Relaxed surfaces of CsSbO3 (C2/m)

Miller indices refer to the conventional cell with roughly a = 9.7 Å, b = 8.6 Å, c = 8.6 Å, beta = 95.0°. A slab's termination, or an adsorbate's site, needn't be the most stable one. Unless it was free, the lattice is the bulk crystal's, which may come from another functional.

A (001) slab (8 Cs, 24 O and 8 Sb atoms), relaxed in r2SCAN:
40
Lattice="6.4494 0 0 -0.6298 6.4185 0 0 0 33.569" pbc="T T F"
Cs 0.961 1.409 8.597
O 1.9 3.991 9.232
Cs 4.196 2.095 10.271
O 2.083 0.044 10.779
O 5.904 4.396 10.761
Sb 1.467 4.455 10.993
O 1.378 2.542 11.592
O 3.283 4.551 11.802
O 5.884 0.48 12.07
Sb 1.488 0.826 12.492
Sb 5.077 4.839 12.48
O 0.678 5.203 12.881
O 3.252 1.093 13.252
O 5.176 3.097 13.348
Sb 5.108 1.21 13.963
O 0.667 1.284 14.207
O 4.526 5.627 14.189
Cs 2.288 3.73 14.729
O 4.707 1.549 15.769
Cs 5.293 4.279 16.736
Cs 2.068 0.742 16.833
O 2.653 3.472 17.8
Cs 5.072 1.291 18.84
O 0.244 3.738 19.362
O 2.205 5.813 19.38
Sb 2.253 3.811 19.606
O 2.184 1.924 20.221
O 4.109 3.928 20.317
O -0.396 6.237 20.688
Sb 2.283 0.182 21.089
Sb 5.873 4.196 21.077
O 1.477 4.541 21.499
O 4.077 0.47 21.767
O 5.983 2.48 21.977
Sb 5.894 0.566 22.576
O 1.457 0.625 22.808
O 5.278 4.978 22.79
Cs 3.164 2.926 23.298
O 5.461 1.031 24.337
Cs -0.05 3.613 24.971

A (001) slab (8 Cs, 24 O and 8 Sb atoms), relaxed in r2SCAN with the first 17 atoms held:
40
Lattice="6.4494 0 0 -0.6298 6.4185 0 0 0 32.5648" pbc="T T F"
Sb 1.492 0.872 12.487
Sb 5.098 4.848 12.487
O 0.69 5.222 12.885
O 3.238 1.036 13.32
O 5.105 3.094 13.32
Sb 5.108 1.216 13.97
O 0.663 1.339 14.198
O 4.552 5.628 14.198
Cs 2.305 3.758 14.732
O 4.73 1.559 15.78
Cs 2.075 0.74 16.784
Cs 5.285 4.281 16.784
O 2.63 3.463 17.789
Cs 5.056 1.263 18.837
O 0.249 3.682 19.371
O 2.179 5.812 19.371
Sb 2.252 3.805 19.598
Cs 1.142 1.623 8.439
Cs 4.316 5.123 8.439
O 1.877 4.146 9.174
Cs 4.248 1.996 10.448
O 2.039 0.089 10.742
O 5.93 4.38 10.742
Sb 1.474 4.511 11
O 1.484 2.593 11.542
O 3.384 4.688 11.542
O 5.915 0.485 12.049
O 2.252 1.889 20.106
O 4.159 3.993 20.106
O -0.4 6.21 20.635
Sb 2.252 0.185 21.079
Sb 5.855 4.16 21.079
O 1.473 4.512 21.477
O 4.047 0.371 21.731
O 5.845 2.355 21.731
Sb 5.867 0.528 22.497
O 1.406 0.706 22.751
O 5.254 4.951 22.751
Cs 3.07 3.064 23.863
O 5.31 1.033 24.224
